Relaxed structures from a DFT study of Be on Zn's site at the prismatic stacking fault on (11-20) in ZnO (P63mc)

They can include metastable forms and reference structures, such as a clean host or a free molecule. Learned potentials proposed many of the starting structures, and made any amorphous part.

A guest at one site (BeO120Zn119), relaxed in r2SCAN:
240
Lattice="10.4233 0 0 0 11.2085 0 -2.6058 0 24.4823" pbc="T T T"
Zn 5.216 0.93 0.597
O 5.832 4.644 0.634
Zn 5.217 6.533 0.648
Zn -0.001 0.944 0.662
O 3.241 0.929 0.677
O 8.435 0.948 0.652
O 0.622 4.667 0.676
Zn 2.605 4.666 0.672
Zn 7.814 4.664 0.672
Zn -0.003 6.537 0.679
O 3.236 6.534 0.677
O 8.437 6.535 0.673
O 0.618 10.279 0.681
Zn 2.598 10.275 0.688
O 5.853 10.279 0.678
Zn 7.83 10.278 0.681
O 5.833 1.861 2.234
O 0.622 1.866 2.292
Zn 2.605 1.867 2.286
Zn 7.816 1.869 2.283
Zn -0.002 3.737 2.299
O 3.229 3.737 2.297
Zn 5.208 3.736 2.276
O 8.441 3.739 2.296
O 0.627 7.467 2.3
Zn 2.609 7.466 2.297
O 5.835 7.459 2.281
Zn 7.814 7.469 2.297
Zn 0.003 9.338 2.3
O 3.232 9.337 2.301
Zn 5.212 9.334 2.283
O 8.446 9.338 2.297
Zn -0.002 0.933 3.912
O 3.234 0.938 3.91
Zn 5.215 0.937 3.875
O 8.439 0.937 3.905
O 0.625 4.666 3.92
Zn 2.605 4.668 3.918
O 5.835 4.66 3.902
Zn 7.815 4.67 3.917
Zn 0 6.536 3.92
O 3.232 6.538 3.921
Zn 5.211 6.534 3.909
O 8.442 6.54 3.918
O 0.628 10.272 3.92
Zn 2.609 10.276 3.919
O 5.836 10.271 3.906
Zn 7.815 10.274 3.915
O 0.626 1.861 5.536
Zn 2.608 1.867 5.534
O 5.835 1.857 5.513
Zn 7.816 1.868 5.531
Zn 0 3.731 5.54
O 3.231 3.739 5.541
Zn 5.211 3.73 5.529
O 8.442 3.738 5.538
O 0.626 7.468 5.542
Zn 2.607 7.475 5.541
O 5.836 7.466 5.532
Zn 7.817 7.475 5.538
Zn 0.001 9.338 5.54
O 3.232 9.345 5.542
Zn 5.213 9.339 5.53
O 8.443 9.346 5.537
Zn 5.212 0.926 7.14
Zn -0.001 0.924 7.155
O 3.234 0.944 7.159
O 8.443 0.944 7.154
O 0.627 4.66 7.161
Zn 2.605 4.678 7.157
O 5.837 4.658 7.152
Zn 7.816 4.679 7.154
Zn -0.001 6.528 7.158
O 3.233 6.547 7.163
Zn 5.211 6.528 7.151
O 8.444 6.547 7.159
O 0.627 10.265 7.162
Zn 2.606 10.284 7.159
O 5.838 10.265 7.155
Zn 7.816 10.284 7.155
O 0.638 1.856 8.776
Zn 2.617 1.874 8.793
O 5.847 1.855 8.767
Zn 7.826 1.875 8.788
Zn 0.01 3.726 8.791
O 3.243 3.746 8.778
Zn 5.221 3.727 8.786
O 8.454 3.745 8.774
O 0.638 7.461 8.778
Zn 2.616 7.481 8.795
O 5.848 7.461 8.773
Zn 7.826 7.481 8.79
Zn 0.01 9.332 8.793
Zn 5.221 9.334 8.788
O 3.243 9.352 8.781
O 8.455 9.351 8.775
Zn 0.028 0.969 10.383
O 3.265 0.999 10.397
Zn 5.238 0.969 10.377
O 8.478 0.997 10.387
O 0.661 4.607 10.389
Zn 2.633 4.634 10.384
O 5.871 4.607 10.385
Zn 7.844 4.635 10.379
Zn 0.027 6.569 10.381
O 3.266 6.596 10.392
Zn 5.238 6.57 10.378
O 8.478 6.597 10.387
O 0.661 10.215 10.39
Zn 2.633 10.245 10.385
O 5.872 10.216 10.386
Zn 7.844 10.243 10.379
O 0.662 0.995 12.257
Zn 2.635 0.967 12.277
O 5.871 0.997 12.254
Zn 7.844 0.968 12.262
Zn 0.027 4.634 12.262
O 3.265 4.606 12.26
Zn 5.238 4.635 12.26
O 8.478 4.608 12.252
O 0.661 6.597 12.254
Zn 2.633 6.569 12.267
O 5.872 6.597 12.252
Zn 7.844 6.57 12.26
Zn 0.027 10.242 12.262
O 3.267 10.215 12.26
Zn 5.239 10.243 12.26
O 8.478 10.215 12.252
Zn 7.826 3.725 13.849
Zn 5.221 7.481 13.848
Zn 7.827 9.333 13.849
Zn 0.012 1.873 13.858
O 3.241 1.852 13.891
Zn 5.219 1.874 13.856
O 8.455 1.855 13.868
O 0.638 3.744 13.866
Zn 2.615 3.724 13.86
O 5.847 3.745 13.865
Zn 0.01 7.481 13.85
O 3.242 7.461 13.872
O 8.455 7.462 13.863
Zn 2.617 9.334 13.859
O 0.638 9.351 13.865
O 5.848 9.352 13.865
O 0.631 0.945 15.491
Zn 2.609 0.928 15.526
O 5.835 0.944 15.492
Zn 7.815 0.924 15.49
Zn -0.001 4.678 15.485
O 3.231 4.654 15.496
Zn 5.209 4.679 15.484
O 8.444 4.66 15.478
O 0.628 6.545 15.479
Zn 2.605 6.525 15.493
O 5.838 6.547 15.479
Zn 7.816 6.528 15.482
Zn 0.003 10.286 15.485
O 3.232 10.265 15.493
Zn 5.209 10.283 15.486
O 8.447 10.266 15.479
Zn -0.001 1.87 17.113
Zn 5.211 1.872 17.114
O 8.44 1.864 17.106
O 0.624 3.74 17.102
Zn 2.603 3.733 17.122
O 5.835 3.742 17.1
Zn 7.816 3.734 17.099
Zn 0.003 7.469 17.102
O 3.229 7.456 17.116
Zn 5.209 7.472 17.101
O 8.445 7.465 17.098
O 0.627 9.34 17.098
Zn 2.607 9.332 17.116
O 5.841 9.341 17.1
Zn 7.821 9.335 17.098
O 3.228 1.859 17.163
O 0.635 0.93 18.722
O 5.829 0.949 18.745
Zn 7.816 0.944 18.736
O -1.984 4.666 18.721
Zn -0.001 4.667 18.727
Zn 5.209 4.665 18.725
O 0.631 6.536 18.722
O 5.831 6.537 18.724
Zn 7.814 6.536 18.719
O -1.988 10.278 18.717
Zn -0.008 10.277 18.712
O 3.248 10.278 18.72
Zn 5.224 10.279 18.717
Zn 2.611 0.929 18.801
O 3.226 4.643 18.764
Zn 2.611 6.532 18.751
O -1.915 1.861 20.341
O 0.635 3.729 20.336
O 5.827 3.7 20.33
Zn 7.815 3.708 20.329
O -1.982 7.485 20.328
Zn 0 7.49 20.33
O 3.228 7.529 20.349
Zn 5.209 7.489 20.335
O 0.636 9.352 20.328
Zn 7.817 9.356 20.349
Zn 0.069 1.844 20.373
Zn 5.141 1.846 20.367
Zn 2.61 3.667 20.375
Zn 2.612 9.412 20.369
O 5.829 9.361 20.356
O 3.15 1.746 20.548
O 0.896 0.934 21.941
Be 2.594 0.937 21.94
O 5.877 0.934 21.94
Zn 7.831 0.934 21.94
O -1.989 4.665 21.94
Zn -0.009 4.674 21.941
O 3.244 4.68 21.94
Zn 5.222 4.668 21.94
O 0.623 6.539 21.941
Zn 2.602 6.541 21.94
O 5.84 6.535 21.94
Zn 7.82 6.537 21.94
O -1.914 10.295 21.94
Zn 0.07 10.33 21.941
Zn 5.141 10.325 21.94
O 3.15 10.533 21.94
O 3.15 1.746 23.332
Zn 0.069 1.843 23.509
Zn 5.141 1.845 23.512
O -1.915 1.861 23.54
O 0.635 3.729 23.545
Zn 2.61 3.667 23.506
O 5.827 3.699 23.549
O 3.228 7.529 23.532
Zn 5.209 7.489 23.546
Zn 2.612 9.413 23.512
O 5.829 9.361 23.524
Zn 7.817 9.356 23.532
Zn 7.815 3.709 23.552
O -1.982 7.486 23.552
Zn 0 7.489 23.552
O 0.636 9.351 23.554

A guest at one site (BeO120Zn119), relaxed in r2SCAN:
240
Lattice="10.4233 0 0 0 11.2085 0 -2.6058 0 24.4823" pbc="T T T"
O 5.756 4.548 0.468
Zn 5.218 1.007 0.648
Zn 2.676 4.646 0.645
Zn 7.748 4.648 0.649
Zn 5.217 6.47 0.642
O 3.243 0.946 0.69
Zn 0 0.951 0.668
O 8.436 0.955 0.66
O 0.692 4.664 0.676
Zn -0.002 6.511 0.688
O 3.242 6.532 0.681
O 8.434 6.502 0.685
O 0.625 10.288 0.688
Zn 2.607 10.292 0.688
O 5.835 10.332 0.668
Zn 7.816 10.292 0.682
Zn 5.217 3.732 2.216
O 0.618 1.873 2.3
Zn 2.599 1.87 2.306
O 5.854 1.873 2.296
Zn 7.831 1.872 2.3
Zn 0 3.747 2.281
O 3.242 3.732 2.295
O 8.436 3.751 2.271
O 5.832 7.447 2.253
O 0.623 7.469 2.295
Zn 2.606 7.469 2.291
Zn 7.815 7.467 2.291
Zn -0.003 9.339 2.298
O 3.237 9.338 2.295
Zn 5.218 9.335 2.266
O 8.438 9.338 2.292
Zn 0.004 0.931 3.919
O 3.233 0.932 3.919
Zn 5.213 0.928 3.901
O 8.447 0.933 3.915
O 0.623 4.668 3.91
Zn 2.605 4.67 3.905
O 5.834 4.663 3.853
Zn 7.817 4.673 3.901
Zn -0.001 6.538 3.918
O 3.23 6.541 3.915
Zn 5.209 6.538 3.894
O 8.441 6.542 3.915
O 0.628 10.269 3.918
Zn 2.61 10.269 3.915
O 5.835 10.261 3.9
Zn 7.815 10.272 3.915
O 0.629 1.865 5.539
Zn 2.61 1.872 5.538
O 5.837 1.863 5.525
Zn 7.816 1.87 5.533
Zn -0.001 3.733 5.531
O 3.236 3.743 5.529
Zn 5.216 3.737 5.495
O 8.44 3.742 5.524
O 0.626 7.467 5.54
Zn 2.606 7.473 5.537
O 5.836 7.461 5.521
Zn 7.816 7.474 5.536
Zn 0.001 9.337 5.539
O 3.233 9.343 5.54
Zn 5.212 9.335 5.528
O 8.443 9.344 5.537
Zn 5.212 0.927 7.145
Zn 2.608 4.677 7.148
O 5.837 4.656 7.131
Zn 7.815 4.678 7.145
Zn 5.211 6.526 7.143
O 5.838 10.264 7.15
Zn 0 0.925 7.154
O 3.234 0.944 7.159
O 8.445 0.944 7.155
O 0.628 4.659 7.154
Zn -0.001 6.526 7.155
O 3.233 6.546 7.158
O 8.444 6.545 7.156
O 0.628 10.266 7.159
Zn 2.606 10.284 7.155
Zn 7.816 10.285 7.153
O 0.638 1.858 8.774
Zn 2.617 1.878 8.79
O 5.849 1.858 8.768
Zn 7.827 1.877 8.786
Zn 0.01 3.728 8.787
O 3.244 3.748 8.773
Zn 5.223 3.73 8.773
O 8.454 3.748 8.768
O 0.638 7.46 8.774
Zn 2.616 7.479 8.79
O 5.848 7.459 8.765
Zn 7.827 7.48 8.786
Zn 0.01 9.331 8.79
O 3.244 9.35 8.776
Zn 5.222 9.332 8.783
O 8.455 9.35 8.772
Zn 0.028 0.967 10.378
O 3.267 0.995 10.388
Zn 5.239 0.969 10.374
O 8.479 0.995 10.383
O 0.662 4.607 10.386
Zn 2.635 4.635 10.381
O 5.871 4.608 10.378
Zn 7.844 4.636 10.375
Zn 0.028 6.569 10.378
O 3.266 6.597 10.389
Zn 5.238 6.57 10.372
O 8.478 6.597 10.383
O 0.662 10.214 10.386
Zn 2.634 10.242 10.38
O 5.872 10.214 10.382
Zn 7.845 10.242 10.376
O 5.873 0.996 12.248
O 8.478 4.608 12.249
O 5.872 6.598 12.247
O 8.479 10.215 12.249
O 0.662 0.995 12.251
Zn 2.634 0.969 12.262
Zn 7.845 0.968 12.257
Zn 0.028 4.635 12.261
O 3.266 4.608 12.258
Zn 5.239 4.636 12.255
O 0.661 6.597 12.251
Zn 2.633 6.57 12.263
Zn 7.845 6.57 12.257
Zn 0.028 10.241 12.259
O 3.267 10.214 12.254
Zn 5.239 10.242 12.256
Zn 0.011 1.878 13.848
Zn 5.222 1.877 13.846
Zn 7.827 3.729 13.849
Zn 0.01 7.48 13.849
Zn 5.222 7.479 13.846
Zn 7.827 9.331 13.846
O 3.244 1.858 13.868
O 8.456 1.859 13.861
O 0.639 3.748 13.867
Zn 2.618 3.73 13.863
O 5.848 3.749 13.864
O 3.243 7.459 13.87
O 8.455 7.461 13.861
O 0.638 9.35 13.863
Zn 2.617 9.331 13.853
O 5.848 9.35 13.861
O 0.629 0.944 15.478
Zn 2.607 0.927 15.491
O 5.839 0.945 15.479
Zn 7.818 0.925 15.481
Zn 0.002 4.677 15.49
O 3.231 4.656 15.504
Zn 5.21 4.678 15.488
O 8.445 4.659 15.481
O 0.628 6.546 15.479
Zn 2.605 6.526 15.492
O 5.838 6.546 15.478
Zn 7.816 6.527 15.48
Zn 0.001 10.285 15.482
O 3.233 10.265 15.486
Zn 5.211 10.285 15.481
O 8.445 10.266 15.476
Zn 0.004 1.873 17.099
O 3.231 1.863 17.111
Zn 5.211 1.87 17.1
O 8.446 1.865 17.096
O 0.63 3.743 17.108
Zn 2.611 3.737 17.141
O 5.834 3.742 17.109
Zn 7.817 3.734 17.104
Zn 0.001 7.473 17.1
O 3.23 7.461 17.114
Zn 5.211 7.475 17.098
O 8.443 7.467 17.096
O 0.627 9.343 17.096
Zn 2.607 9.335 17.108
O 5.837 9.345 17.097
Zn 7.818 9.337 17.096
O 0.627 0.932 18.717
Zn 2.608 0.928 18.734
O 5.841 0.933 18.719
Zn 7.822 0.931 18.717
O -1.982 4.668 18.725
Zn 0 4.671 18.732
Zn 5.211 4.673 18.733
O 0.625 6.541 18.721
Zn 2.603 6.538 18.741
O 5.836 6.543 18.719
Zn 7.817 6.539 18.717
O -1.978 10.269 18.717
Zn 0.004 10.27 18.721
O 3.23 10.261 18.736
Zn 5.209 10.273 18.719
O 3.229 4.664 18.783
O -1.987 1.873 20.335
Zn -0.007 1.87 20.33
O 3.248 1.873 20.339
Zn 5.225 1.873 20.335
O 0.636 3.732 20.341
O -1.983 7.47 20.34
Zn 0 7.469 20.345
Zn 5.21 7.467 20.344
O 0.632 9.338 20.341
O 5.832 9.339 20.343
Zn 7.815 9.339 20.337
Zn 2.612 3.733 20.419
Zn 7.817 3.747 20.354
O 5.83 3.751 20.364
O 3.227 7.447 20.382
Zn 2.612 9.335 20.369
O 0.637 0.946 21.946
O 5.828 6.502 21.949
Zn 7.816 6.511 21.947
O -1.981 10.288 21.947
Zn 0.001 10.292 21.948
Zn 2.613 1.007 21.987
O 5.83 0.955 21.975
Zn 7.818 0.951 21.967
Zn 0.07 4.646 21.991
Zn 5.142 4.648 21.986
O -1.914 4.664 21.959
O 0.636 6.532 21.955
Zn 2.611 6.47 21.993
O 3.229 10.332 21.967
Zn 5.21 10.292 21.953
O 3.151 4.548 22.167
O -1.913 1.889 23.559
Zn 0.071 1.924 23.559
Zn 5.141 1.919 23.558
O 3.151 2.128 23.559
O 0.897 3.737 23.559
Be 2.595 3.739 23.559
O 5.878 3.736 23.558
Zn 7.832 3.737 23.559
O -1.989 7.468 23.559
Zn -0.008 7.477 23.559
O 3.245 7.483 23.559
Zn 5.223 7.471 23.558
O 0.624 9.342 23.559
Zn 2.603 9.344 23.559
O 5.841 9.338 23.558
Zn 7.821 9.34 23.559
